Relaxed surfaces of PtNi2Co3 (C2/m)

Miller indices refer to the conventional cell with roughly a = 4.4 Å, b = 7.6 Å, c = 8.4 Å, beta = 100.0°. A slab's termination, or an adsorbate's site, needn't be the most stable one. Unless it was free, the lattice is the bulk crystal's, which may come from another functional.

A (001) slab (12 Co, 8 Ni and 4 Pt atoms, net moment 30.3 μB), relaxed in r2SCAN:
24
Lattice="4.3873 0 0 -2.1937 3.7969 0 0 0 28.6685" pbc="T T F"
Pt 0.77 0 7.091
Ni 2.963 1.265 7.17
Ni 0.77 2.531 7.17
Co 3.693 0 9.194
Co 1.498 1.264 9.2
Co -0.695 2.533 9.2
Co 2.273 0 11.158
Co 0.016 1.295 11.159
Co 2.21 2.502 11.159
Pt 0.781 0 13.239
Ni 2.956 1.272 13.236
Ni 0.762 2.525 13.236
Pt 3.606 0 15.43
Ni 1.432 1.272 15.433
Ni -0.762 2.525 15.433
Co 2.114 0 17.511
Co -0.016 1.295 17.509
Co 2.177 2.502 17.509
Co 0.694 0 19.474
Co 2.889 1.264 19.469
Co 0.695 2.533 19.469
Ni 1.424 1.265 21.498
Ni -0.77 2.531 21.498
Pt 3.618 0 21.578

A (001) slab with O added as an adsorbate (36 Co, 24 Ni, 1 O and 12 Pt atoms, net moment 90.8 μB), relaxed in r2SCAN with the first 36 atoms held:
73
Lattice="0 7.5938 0 -6.581 3.7969 0 0 0 28.6685" pbc="T T F"
Pt -5.811 3.797 5.841
Pt -1.424 3.797 5.841
Pt -3.618 7.594 5.841
Ni -1.424 1.265 5.92
Ni -3.618 2.531 5.92
Ni -3.618 5.062 5.92
Ni -5.811 6.328 5.92
Ni -1.424 6.328 5.92
Ni -5.811 8.859 5.92
Co -0.695 2.533 7.95
Co -2.888 3.797 7.944
Co -5.083 5.061 7.95
Co -0.695 5.061 7.95
Co -2.889 6.33 7.95
Co -5.081 7.594 7.944
Co -0.694 7.594 7.944
Co -2.889 8.858 7.95
Co -5.083 10.127 7.95
Co -2.177 2.502 9.909
Co -4.308 3.797 9.908
Co -6.565 5.092 9.909
Co -2.177 5.092 9.909
Co -4.371 6.299 9.909
Co -6.502 7.594 9.908
Co -2.114 7.594 9.908
Co -4.371 8.889 9.909
Co -6.565 10.096 9.909
Ni -1.432 1.272 11.986
Ni -3.625 2.525 11.986
Pt -5.8 3.797 11.989
Pt -1.412 3.797 11.989
Ni -3.625 5.069 11.986
Ni -5.819 6.322 11.986
Ni -1.432 6.322 11.986
Pt -3.606 7.594 11.989
Ni -5.819 8.866 11.986
Ni -0.767 2.526 14.182
Pt -2.981 3.797 14.177
Ni -5.154 5.069 14.182
Ni -0.767 5.068 14.182
Ni -2.96 6.32 14.179
Pt -5.171 7.594 14.181
Pt -0.785 7.594 14.176
Ni -2.96 8.867 14.179
Ni -5.154 10.119 14.182
Co -0.023 1.293 16.257
Co -2.223 2.506 16.26
Co -4.469 3.797 16.261
Co -0.083 3.797 16.255
Co -2.223 5.088 16.26
Co -4.406 6.293 16.261
Co -0.023 6.301 16.257
Co -2.279 7.594 16.252
Co -4.406 8.895 16.261
Co -1.503 1.268 18.205
Co -3.707 2.544 18.228
Co -5.895 3.797 18.214
Co -1.508 3.797 18.225
Co -3.707 5.05 18.228
Co -5.889 6.323 18.22
Co -1.503 6.326 18.205
Co -3.708 7.594 18.21
Co -5.889 8.865 18.22
Ni -0.774 2.532 20.217
Ni -0.774 5.061 20.217
Ni -2.967 6.352 20.233
Ni -2.967 8.836 20.233
Ni -5.19 5.08 20.335
Pt -5.161 7.594 20.302
Pt -0.817 7.594 20.311
Ni -5.19 10.108 20.335
Pt -2.903 3.797 20.391
O -4.626 3.797 21.523
